Relaxed structures from a DFT study of CN adsorbed on N/Ti-terminated TiN(100)

They can include metastable forms and reference structures, such as a clean host or a free molecule. Learned potentials proposed many of the starting structures, and made any amorphous part.

A slab (CN49Ti48), relaxed in rev-vdW-DF2 with the first 48 atoms held:
98
Lattice="10.7848 0 0 -4.148 9.9552 0 0 0 22.5" pbc="T T F"
N 0.01 0 6
Ti 2.084 0.415 6
N 4.158 0.83 6
Ti 6.232 1.244 6
N 8.306 1.659 6
Ti -0.405 2.074 6
N 1.669 2.489 6
Ti 3.743 2.904 6
N 5.817 3.318 6
Ti 7.891 3.733 6
N -0.82 4.148 6
Ti 1.254 4.563 6
N 3.328 4.978 6
Ti 5.402 5.392 6
N 7.476 5.807 6
Ti -1.234 6.222 6
N 0.84 6.637 6
Ti 2.914 7.052 6
N 4.988 7.466 6
Ti 7.062 7.881 6
N -1.649 8.296 6
Ti 0.425 8.711 6
N 2.499 9.126 6
Ti 4.573 9.54 6
Ti 0.01 0 8.115
N 2.084 0.415 8.115
Ti 4.158 0.83 8.115
N 6.232 1.244 8.115
Ti 8.306 1.659 8.115
N -0.405 2.074 8.115
Ti 1.669 2.489 8.115
N 3.743 2.904 8.115
Ti 5.817 3.318 8.115
N 7.891 3.733 8.115
Ti -0.82 4.148 8.115
N 1.254 4.563 8.115
Ti 3.328 4.978 8.115
N 5.402 5.392 8.115
Ti 7.476 5.807 8.115
N -1.234 6.222 8.115
Ti 0.84 6.637 8.115
N 2.914 7.052 8.115
Ti 4.988 7.466 8.115
N 7.062 7.881 8.115
Ti -1.649 8.296 8.115
N 0.425 8.711 8.115
Ti 2.499 9.126 8.115
N 4.573 9.54 8.115
N 0.01 0.002 10.241
Ti 2.085 0.413 10.221
N 4.164 0.831 10.242
Ti 6.253 1.25 10.233
Ti -0.422 2.087 10.22
N 1.667 2.488 10.242
Ti 3.743 2.904 10.215
N 5.819 3.319 10.241
Ti 7.91 3.722 10.22
Ti 1.235 4.559 10.234
N 3.323 4.977 10.242
Ti 5.401 5.392 10.221
N 7.477 5.805 10.242
Ti -1.231 6.203 10.234
Ti 2.913 7.052 10.224
N 4.986 7.473 10.242
Ti 7.062 7.881 10.215
N -1.648 8.29 10.242
Ti 0.425 8.711 10.224
Ti 4.57 9.562 10.233
N 8.306 1.66 10.272
N -0.82 4.147 10.262
N 0.839 6.635 10.252
N 2.5 9.128 10.251
Ti 4.16 0.83 12.235
Ti 1.677 2.487 12.232
Ti 5.813 3.317 12.232
Ti 3.327 4.976 12.235
Ti 7.472 5.813 12.232
Ti 0.836 6.631 12.249
Ti 4.987 7.468 12.235
Ti -1.649 8.294 12.235
Ti 2.506 9.136 12.249
Ti -4.137 9.951 12.232
N -0.36 2.041 12.274
N 7.844 3.761 12.274
N 2.091 0.41 12.381
N 6.228 1.25 12.386
Ti 8.319 1.679 12.385
N 3.743 2.903 12.377
Ti -0.83 4.133 12.373
N 1.258 4.558 12.395
N 5.396 5.397 12.381
N -1.24 6.224 12.395
N 2.913 7.053 12.385
N 7.062 7.88 12.377
N 0.427 8.711 12.385
N 4.58 9.539 12.386
C 9.283 3.126 14.332
N 8.651 2.178 14.653

A slab (CN49Ti48), relaxed in rev-vdW-DF2 with the first 48 atoms held:
98
Lattice="10.7848 0 0 -4.148 9.9552 0 0 0 22.5" pbc="T T F"
N 0.01 0 6
Ti 2.084 0.415 6
N 4.158 0.83 6
Ti 6.232 1.244 6
N 8.306 1.659 6
Ti -0.405 2.074 6
N 1.669 2.489 6
Ti 3.743 2.904 6
N 5.817 3.318 6
Ti 7.891 3.733 6
N -0.82 4.148 6
Ti 1.254 4.563 6
N 3.328 4.978 6
Ti 5.402 5.392 6
N 7.476 5.807 6
Ti -1.234 6.222 6
N 0.84 6.637 6
Ti 2.914 7.052 6
N 4.988 7.466 6
Ti 7.062 7.881 6
N -1.649 8.296 6
Ti 0.425 8.711 6
N 2.499 9.126 6
Ti 4.573 9.54 6
Ti 0.01 0 8.115
N 2.084 0.415 8.115
Ti 4.158 0.83 8.115
N 6.232 1.244 8.115
Ti 8.306 1.659 8.115
N -0.405 2.074 8.115
Ti 1.669 2.489 8.115
N 3.743 2.904 8.115
Ti 5.817 3.318 8.115
N 7.891 3.733 8.115
Ti -0.82 4.148 8.115
N 1.254 4.563 8.115
Ti 3.328 4.978 8.115
N 5.402 5.392 8.115
Ti 7.476 5.807 8.115
N -1.234 6.222 8.115
Ti 0.84 6.637 8.115
N 2.914 7.052 8.115
Ti 4.988 7.466 8.115
N 7.062 7.881 8.115
Ti -1.649 8.296 8.115
N 0.425 8.711 8.115
Ti 2.499 9.126 8.115
N 4.573 9.54 8.115
N 0.01 0 10.249
Ti 2.089 0.419 10.224
N 4.159 0.829 10.243
Ti 6.229 1.234 10.222
N 8.306 1.655 10.245
Ti -0.403 2.08 10.224
N 1.669 2.489 10.245
Ti 3.741 2.897 10.224
N 5.817 3.323 10.245
Ti 7.894 3.743 10.222
N -0.821 4.149 10.243
Ti 1.249 4.558 10.224
N 3.329 4.978 10.249
Ti 5.401 5.425 10.227
N 7.474 5.809 10.247
Ti -1.243 6.215 10.222
N 0.844 6.638 10.245
Ti 2.944 7.063 10.227
N 4.988 7.466 10.242
Ti 7.032 7.87 10.227
N -1.653 8.295 10.245
Ti 0.433 8.717 10.222
N 2.502 9.124 10.247
Ti 4.574 9.509 10.227
Ti 4.16 0.828 12.24
Ti 8.306 1.661 12.235
Ti 1.669 2.489 12.241
Ti 5.817 3.317 12.235
Ti -0.822 4.15 12.24
Ti 3.33 4.981 12.246
Ti 7.473 5.81 12.248
Ti 0.838 6.636 12.235
Ti -1.647 8.296 12.235
Ti 2.503 9.123 12.248
Ti -4.14 9.952 12.246
N 2.084 0.414 12.382
N 6.234 1.245 12.38
N -0.406 2.074 12.382
N 3.744 2.904 12.382
N 7.889 3.732 12.38
N 1.254 4.564 12.382
N 5.404 5.375 12.353
N -1.234 6.224 12.38
N 2.897 7.046 12.353
Ti 4.987 7.466 12.411
N 7.078 7.886 12.354
N 0.424 8.709 12.38
N 4.571 9.558 12.354
C 4.99 7.47 14.565
N 4.992 7.473 15.736

A slab (CN49Ti48), relaxed in rev-vdW-DF2 with the first 48 atoms held:
98
Lattice="10.7848 0 0 -4.148 9.9552 0 0 0 22.5" pbc="T T F"
N 0.01 0 6
Ti 2.084 0.415 6
N 4.158 0.83 6
Ti 6.232 1.244 6
N 8.306 1.659 6
Ti -0.405 2.074 6
N 1.669 2.489 6
Ti 3.743 2.904 6
N 5.817 3.318 6
Ti 7.891 3.733 6
N -0.82 4.148 6
Ti 1.254 4.563 6
N 3.328 4.978 6
Ti 5.402 5.392 6
N 7.476 5.807 6
Ti -1.234 6.222 6
N 0.84 6.637 6
Ti 2.914 7.052 6
N 4.988 7.466 6
Ti 7.062 7.881 6
N -1.649 8.296 6
Ti 0.425 8.711 6
N 2.499 9.126 6
Ti 4.573 9.54 6
Ti 0.01 0 8.115
N 2.084 0.415 8.115
Ti 4.158 0.83 8.115
N 6.232 1.244 8.115
Ti 8.306 1.659 8.115
N -0.405 2.074 8.115
Ti 1.669 2.489 8.115
N 3.743 2.904 8.115
Ti 5.817 3.318 8.115
N 7.891 3.733 8.115
Ti -0.82 4.148 8.115
N 1.254 4.563 8.115
Ti 3.328 4.978 8.115
N 5.402 5.392 8.115
Ti 7.476 5.807 8.115
N -1.234 6.222 8.115
Ti 0.84 6.637 8.115
N 2.914 7.052 8.115
Ti 4.988 7.466 8.115
N 7.062 7.881 8.115
Ti -1.649 8.296 8.115
N 0.425 8.711 8.115
Ti 2.499 9.126 8.115
N 4.573 9.54 8.115
N 0.01 0.004 10.245
Ti 2.086 0.425 10.222
N 4.157 0.83 10.243
Ti 6.227 1.24 10.224
N 8.306 1.659 10.25
Ti -0.406 2.106 10.227
N 1.666 2.491 10.248
Ti 3.735 2.898 10.222
N 5.821 3.32 10.245
Ti 7.921 3.744 10.227
N -0.82 4.148 10.241
Ti 1.224 4.552 10.227
N 3.324 4.976 10.245
Ti 5.411 5.398 10.222
N 7.479 5.805 10.248
Ti -1.233 6.19 10.227
N 0.839 6.636 10.25
Ti 2.918 7.056 10.224
N 4.989 7.466 10.243
Ti 7.059 7.871 10.222
N -1.649 8.292 10.245
Ti 0.427 8.717 10.224
N 2.499 9.125 10.246
Ti 4.57 9.534 10.224
Ti 0.01 -0.001 12.235
Ti 4.155 0.832 12.241
Ti 8.308 1.662 12.245
Ti 1.664 2.492 12.248
Ti 5.817 3.318 12.235
Ti 3.33 4.978 12.235
Ti 7.481 5.804 12.248
Ti 0.837 6.632 12.245
Ti 4.99 7.465 12.241
Ti -1.649 8.297 12.234
Ti 2.498 9.125 12.242
N 2.083 0.414 12.38
N 6.231 1.245 12.383
N -0.403 2.056 12.354
N 3.744 2.905 12.38
N 7.875 3.728 12.354
Ti -0.822 4.147 12.413
N 1.271 4.568 12.354
N 5.402 5.39 12.38
N -1.236 6.239 12.354
N 2.914 7.05 12.383
N 7.063 7.883 12.38
N 0.423 8.71 12.383
N 4.574 9.54 12.383
C -0.823 4.143 14.568
N -0.825 4.136 15.739

A slab (CN49Ti48), relaxed in rev-vdW-DF2 with the first 48 atoms held:
98
Lattice="10.7848 0 0 -4.148 9.9552 0 0 0 22.5" pbc="T T F"
N 0.01 0 6
Ti 2.084 0.415 6
N 4.158 0.83 6
Ti 6.232 1.244 6
N 8.306 1.659 6
Ti -0.405 2.074 6
N 1.669 2.489 6
Ti 3.743 2.904 6
N 5.817 3.318 6
Ti 7.891 3.733 6
N -0.82 4.148 6
Ti 1.254 4.563 6
N 3.328 4.978 6
Ti 5.402 5.392 6
N 7.476 5.807 6
Ti -1.234 6.222 6
N 0.84 6.637 6
Ti 2.914 7.052 6
N 4.988 7.466 6
Ti 7.062 7.881 6
N -1.649 8.296 6
Ti 0.425 8.711 6
N 2.499 9.126 6
Ti 4.573 9.54 6
Ti 0.01 0 8.115
N 2.084 0.415 8.115
Ti 4.158 0.83 8.115
N 6.232 1.244 8.115
Ti 8.306 1.659 8.115
N -0.405 2.074 8.115
Ti 1.669 2.489 8.115
N 3.743 2.904 8.115
Ti 5.817 3.318 8.115
N 7.891 3.733 8.115
Ti -0.82 4.148 8.115
N 1.254 4.563 8.115
Ti 3.328 4.978 8.115
N 5.402 5.392 8.115
Ti 7.476 5.807 8.115
N -1.234 6.222 8.115
Ti 0.84 6.637 8.115
N 2.914 7.052 8.115
Ti 4.988 7.466 8.115
N 7.062 7.881 8.115
Ti -1.649 8.296 8.115
N 0.425 8.711 8.115
Ti 2.499 9.126 8.115
N 4.573 9.54 8.115
N 0.014 0.001 10.245
Ti 2.113 0.425 10.225
Ti 6.203 1.234 10.224
N 8.302 1.658 10.245
Ti -0.397 2.081 10.222
N 1.672 2.487 10.246
Ti 3.745 2.873 10.224
N 5.817 3.318 10.248
Ti 7.896 3.738 10.224
N -0.819 4.147 10.242
Ti 1.252 4.553 10.222
N 3.329 4.973 10.245
Ti 5.405 5.399 10.224
N 7.476 5.807 10.245
Ti -1.237 6.215 10.224
N 0.839 6.641 10.245
Ti 2.917 7.062 10.222
N 4.987 7.467 10.242
Ti 7.057 7.876 10.224
N -1.649 8.296 10.248
Ti 0.423 8.742 10.225
N 2.496 9.127 10.246
Ti 4.565 9.534 10.222
N 4.158 0.83 10.256
Ti 0.008 -0.001 12.234
Ti 8.309 1.66 12.234
Ti 1.674 2.486 12.245
Ti 5.814 3.314 12.243
Ti -0.817 4.146 12.24
Ti 3.328 4.981 12.234
Ti 7.476 5.807 12.241
Ti 0.84 6.635 12.234
Ti 4.985 7.468 12.24
Ti -1.647 8.299 12.243
Ti 2.494 9.129 12.245
N 2.067 0.41 12.349
N 6.249 1.249 12.35
N 3.741 2.921 12.35
N 0.426 8.693 12.349
Ti 4.158 0.829 12.429
N -0.405 2.072 12.38
N 7.892 3.732 12.382
N 1.256 4.564 12.38
N 5.401 5.392 12.382
N -1.233 6.222 12.382
N 2.912 7.051 12.38
N 7.061 7.882 12.382
N 4.573 9.543 12.38
N 4.159 0.831 14.481
C 4.165 0.841 15.662

A slab (CN49Ti48), relaxed in rev-vdW-DF2 with the first 48 atoms held:
98
Lattice="10.7848 0 0 -4.148 9.9552 0 0 0 22.5" pbc="T T F"
N 0.01 0 6
Ti 2.084 0.415 6
N 4.158 0.83 6
Ti 6.232 1.244 6
N 8.306 1.659 6
Ti -0.405 2.074 6
N 1.669 2.489 6
Ti 3.743 2.904 6
N 5.817 3.318 6
Ti 7.891 3.733 6
N -0.82 4.148 6
Ti 1.254 4.563 6
N 3.328 4.978 6
Ti 5.402 5.392 6
N 7.476 5.807 6
Ti -1.234 6.222 6
N 0.84 6.637 6
Ti 2.914 7.052 6
N 4.988 7.466 6
Ti 7.062 7.881 6
N -1.649 8.296 6
Ti 0.425 8.711 6
N 2.499 9.126 6
Ti 4.573 9.54 6
Ti 0.01 0 8.115
N 2.084 0.415 8.115
Ti 4.158 0.83 8.115
N 6.232 1.244 8.115
Ti 8.306 1.659 8.115
N -0.405 2.074 8.115
Ti 1.669 2.489 8.115
N 3.743 2.904 8.115
Ti 5.817 3.318 8.115
N 7.891 3.733 8.115
Ti -0.82 4.148 8.115
N 1.254 4.563 8.115
Ti 3.328 4.978 8.115
N 5.402 5.392 8.115
Ti 7.476 5.807 8.115
N -1.234 6.222 8.115
Ti 0.84 6.637 8.115
N 2.914 7.052 8.115
Ti 4.988 7.466 8.115
N 7.062 7.881 8.115
Ti -1.649 8.296 8.115
N 0.425 8.711 8.115
Ti 2.499 9.126 8.115
N 4.573 9.54 8.115
N 0.009 0.001 10.243
Ti 2.079 0.41 10.224
N 4.158 0.83 10.249
Ti 6.231 1.276 10.227
N 8.303 1.661 10.247
Ti -0.413 2.068 10.222
N 1.673 2.49 10.245
Ti 3.773 2.915 10.227
N 5.817 3.318 10.242
Ti 7.861 3.722 10.227
N -0.824 4.147 10.245
Ti 1.263 4.569 10.222
N 3.331 4.976 10.247
Ti 5.403 5.361 10.227
N 7.476 5.807 10.249
Ti -1.229 6.227 10.224
N 0.841 6.636 10.243
Ti 2.911 7.041 10.222
N 4.988 7.462 10.245
Ti 7.064 7.888 10.224
N -1.649 8.296 10.245
Ti 0.423 8.704 10.224
N 2.498 9.13 10.245
Ti 4.575 9.551 10.222
Ti 0.007 0.002 12.24
Ti 4.16 0.833 12.246
Ti 8.302 1.662 12.248
Ti 1.668 2.488 12.235
Ti -0.818 4.149 12.235
Ti 3.332 4.975 12.248
Ti 7.474 5.804 12.246
Ti 0.842 6.635 12.24
Ti 4.987 7.468 12.235
Ti -1.649 8.296 12.241
Ti 2.499 9.124 12.235
N 2.084 0.416 12.382
N 6.234 1.227 12.354
N -0.405 2.076 12.38
N 3.727 2.899 12.353
Ti 5.817 3.318 12.411
N 7.908 3.738 12.354
N 1.254 4.561 12.38
N 5.401 5.41 12.353
N -1.234 6.221 12.382
N 2.915 7.053 12.38
N 7.06 7.881 12.382
N 0.426 8.711 12.382
N 4.571 9.539 12.38
C 5.813 3.321 14.565
N 5.808 3.325 15.736
